Relaxed point defects in AlSbTi2Pt2 (I-42d)

Each is one defect in a periodic cell, named by the atoms that it adds and removes. Nearby atoms may have rearranged, and its site needn't be the most stable one. Unless it was free, the lattice is the bulk crystal's, which may come from another functional.

One interstitial He atom (Al8HePt16Sb8Ti16), relaxed in r2SCAN with the lattice free:
49
Lattice="6.0966 6.0982 0.0046 6.0966 -6.0982 -0.0046 0 18.2855 -12.1765" pbc="T T T"
Ti 6.068 15.261 -12.141
Ti 6.081 21.372 -12.128
Pt 7.52 13.744 -10.681
Pt 4.628 16.798 -10.674
He 7.627 16.798 -10.674
Pt 10.73 16.798 -10.674
Pt 7.52 19.851 -10.667
Al 6.082 9.18 -9.157
Ti 6.081 12.224 -9.22
Sb 9.125 12.227 -9.155
Ti 6.068 18.334 -9.207
Sb 3.054 12.253 -9.125
Ti 3.03 15.281 -9.08
Al 6.065 15.26 -9.133
Ti 9.134 15.271 -9.077
Pt 4.557 7.737 -7.632
Pt 1.511 10.622 -7.626
Pt 7.603 10.621 -7.629
Pt 4.561 13.842 -7.611
Ti 6.081 9.178 -6.173
Ti 6.087 15.283 -6.161
Sb 6.084 6.13 -6.109
Al 3.034 9.18 -6.106
Al 9.131 9.182 -6.106
Sb 6.083 12.229 -6.103
Ti 3.033 6.131 -6.044
Ti 9.129 6.128 -6.036
Pt 4.475 4.609 -4.588
Pt 1.595 7.655 -4.586
Pt 7.688 7.655 -4.586
Pt 4.475 10.701 -4.584
Ti 3.033 3.083 -3.14
Sb 6.083 3.081 -3.069
Ti 9.13 3.081 -3.132
Al 3.034 6.129 -3.065
Al 9.131 6.128 -3.065
Sb 6.084 9.179 -3.062
Ti 6.087 0.027 -3.01
Ti 6.081 6.132 -2.998
Pt 7.607 -1.411 -1.551
Pt 4.561 1.468 -1.56
Pt 10.653 1.475 -1.544
Pt 7.603 4.689 -1.543
Ti 3.03 0.029 -0.091
Ti 9.134 0.039 -0.095
Al 12.178 0.031 -0.019
Al 6.065 0.05 -0.039
Sb 3.054 3.057 -0.047
Sb 9.125 3.083 -0.016
